Relaxed structures from a DFT study of the reaction Rh(CH2CHCH)(CO)2* → Rh(CO)2* + CH2CHCH* on Rh(111) precovered with 9.9 O per nm²

They can include metastable forms and reference structures, such as a clean host or a free molecule. Learned potentials proposed many of the starting structures, and made any amorphous part.

A slab (O10Rh64), relaxed in rev-vdW-DF2 with the first 32 atoms held:
74
Lattice="10.7803 0 0 -5.3901 9.336 0 0 0 25" pbc="T T F"
Rh 0 1.556 6
Rh 2.695 1.556 6
Rh 5.39 1.556 6
Rh 8.085 1.556 6
Rh -1.347 3.89 6
Rh 1.347 3.89 6
Rh 4.043 3.89 6
Rh 6.738 3.89 6
Rh -2.695 6.224 6
Rh 0 6.224 6
Rh 2.695 6.224 6
Rh 5.39 6.224 6
Rh -4.043 8.558 6
Rh -1.348 8.558 6
Rh 1.348 8.558 6
Rh 4.043 8.558 6
Rh 1.347 0.778 8.2
Rh 4.043 0.778 8.2
Rh 6.738 0.778 8.2
Rh 9.433 0.778 8.2
Rh 0 3.112 8.2
Rh 2.695 3.112 8.2
Rh 5.39 3.112 8.2
Rh 8.085 3.112 8.2
Rh -1.347 5.446 8.2
Rh 1.347 5.446 8.2
Rh 4.043 5.446 8.2
Rh 6.738 5.446 8.2
Rh -2.695 7.78 8.2
Rh 0 7.78 8.2
Rh 2.695 7.78 8.2
Rh 5.39 7.78 8.2
Rh -4.031 6.992 10.348
Rh 4.035 6.995 10.349
Rh 2.713 0.007 10.374
Rh 5.405 0.005 10.394
Rh 8.081 0.007 10.38
Rh 10.777 0.002 10.352
Rh 1.357 2.329 10.368
Rh 4.049 2.33 10.364
Rh 6.729 2.325 10.367
Rh 9.425 2.33 10.378
Rh 0.001 4.665 10.378
Rh 2.695 4.669 10.393
Rh 5.386 4.654 10.378
Rh 8.082 4.657 10.371
Rh -1.339 7.01 10.374
Rh 1.344 7.005 10.379
Rh 5.433 6.25 12.512
Rh -4.088 8.535 12.496
Rh 4.124 8.564 12.549
Rh -0.017 1.449 12.564
Rh 2.649 1.507 12.63
Rh 4.052 3.956 12.634
Rh 6.702 3.953 12.641
Rh 2.792 6.235 12.627
Rh -2.779 6.281 12.555
Rh -1.419 8.564 12.629
Rh 8.106 1.549 12.654
Rh -1.376 3.894 12.707
Rh 1.338 3.862 12.683
Rh -0.025 6.246 12.716
Rh 1.397 8.564 12.779
Rh 5.352 1.578 12.904
O -0.009 2.93 13.827
O 2.714 3.089 13.82
O 8.039 3.129 13.848
O -1.527 5.541 13.839
O 1.424 5.464 13.833
O 3.86 0.691 13.927
O 6.846 0.793 13.939
O 5.369 3.307 13.923
O -0.082 7.805 13.869
O 2.942 7.779 13.876
